Relaxed structures: P4/nmm BiOCl(001) on Pm-3m KTaO3(100)

2 cells of BiOCl(001) on 2 of KTaO3(100), with [1-10] along [011]; the film is strained by +2.3% and +2.3% in the plane and −2.9% along its normal. The learned potential PET-MAD placed the film on the substrate, for up to three pairs of terminations. DFT then relaxed up to 6 Å on each side of the interface, with the rest of the substrate held and the rest of the film rigid, and the same atoms of each slab alone.

The interface (12 Bi, 12 Cl, 10 K, 42 O and 10 Ta atoms), relaxed in r2SCAN+rVV10:
86
Lattice="3.982 3.982 0 -3.982 3.982 0 0 0 56" pbc="T T F"
K 3.977 3.984 6.8
O -1.988 5.972 6.943
Ta -1.99 5.973 8.723
O -0.054 1.966 8.861
O -2.013 3.926 8.864
O 2.012 4.031 8.867
O 0.053 5.991 8.867
Ta -1.99 1.99 9.138
K 0 3.981 10.936
K -3.981 3.98 10.96
O -1.991 5.971 11.031
O 1.992 5.971 10.983
Ta -1.991 1.991 12.992
O 0 1.991 12.992
Ta 1.991 1.991 12.992
O -1.991 3.982 12.992
O 1.991 3.982 12.992
O 0 5.973 12.992
K 0 0 14.983
O -1.991 1.991 14.983
O 1.991 1.991 14.983
K 0 3.982 14.983
Ta -1.991 1.991 16.974
O 0 1.991 16.974
Ta 1.991 1.991 16.974
O -1.991 3.982 16.974
O 1.991 3.982 16.974
O 0 5.973 16.974
K 0 0 18.965
O -1.991 1.991 18.965
O 1.991 1.991 18.965
K 0 3.982 18.965
Ta -1.991 1.991 20.956
O 0 1.991 20.956
Ta 1.991 1.991 20.956
O -1.991 3.982 20.956
O 1.991 3.982 20.956
O 0 5.973 20.956
O -1.991 1.991 22.929
K 0 0 23.005
O 1.991 1.991 22.966
K 0.001 3.982 22.982
Ta 1.992 1.991 24.807
O 0.053 2.014 25.09
O 1.97 3.93 25.087
O -1.969 4.034 25.086
O -0.051 5.95 25.09
Ta -1.99 1.991 25.218
O -1.99 1.991 27.003
K 0.002 3.982 27.085
Cl 1.96 3.909 29.807
Cl -1.942 4.065 29.806
Bi 0.025 2.005 31.137
Bi -0.013 5.969 31.136
O -3.975 3.987 32.35
O -1.983 1.996 32.351
O 0.007 3.987 32.354
O -1.983 5.978 32.357
Bi -1.991 3.972 33.569
Bi 2.004 4.001 33.569
Cl 0.007 1.996 34.868
Cl 0.007 5.978 34.868
Cl -1.984 3.987 36.966
Cl 1.999 3.987 36.966
Bi 0.008 1.995 38.263
Bi 0.008 5.977 38.263
O -1.984 1.996 39.487
O -3.974 3.985 39.485
O 0.008 3.985 39.485
O -1.984 5.978 39.487
Bi -1.984 3.986 40.709
Bi 1.998 3.986 40.709
Cl 0.007 1.996 42.005
Cl 0.007 5.978 42.005
Cl -1.984 3.987 44.103
Cl 1.999 3.987 44.103
Bi 0 2 45.408
Bi 0 5.982 45.408
O 0.004 0.006 46.619
O -1.988 2.001 46.621
O 1.994 2.001 46.621
O 0.004 3.988 46.619
Bi -1.997 3.983 47.836
Bi 1.985 3.983 47.836
Cl 0.01 2.005 49.174
Cl 0.01 5.987 49.174

The strained slab of P4/nmm BiOCl(001) alone (12 Bi, 12 Cl and 12 O atoms), relaxed in r2SCAN+rVV10:
36
Lattice="3.982 3.982 0 -3.982 3.982 0 0 0 33.6" pbc="T T F"
Cl -1.978 3.994 7.112
Cl 2.006 3.995 7.109
Bi 0.005 1.988 8.447
Bi 0.004 5.97 8.447
O -1.981 1.993 9.664
O -3.972 3.986 9.664
O 0.011 3.986 9.666
O -1.981 5.976 9.665
Bi -1.982 3.987 10.877
Bi 2 3.987 10.878
Cl 0.013 1.992 12.184
Cl 0.013 5.974 12.184
Cl -1.978 3.983 14.283
Cl 2.005 3.983 14.283
Bi 0.014 1.991 15.58
Bi 0.014 5.973 15.58
O -1.978 1.992 16.803
O -3.968 3.982 16.802
O 0.014 3.982 16.802
O -1.978 5.974 16.803
Bi -1.978 3.982 18.026
Bi 2.004 3.982 18.026
Cl 0.013 1.992 19.321
Cl 0.013 5.974 19.321
Cl -1.978 3.983 21.42
Cl 2.005 3.983 21.42
Bi 0.006 1.996 22.725
Bi 0.006 5.978 22.725
O -1.982 1.997 23.938
O -3.972 3.984 23.936
O 0.01 3.984 23.936
O -1.982 5.979 23.938
Bi -1.991 3.979 25.153
Bi 1.991 3.979 25.153
Cl 0.016 2.001 26.491
Cl 0.016 5.983 26.491
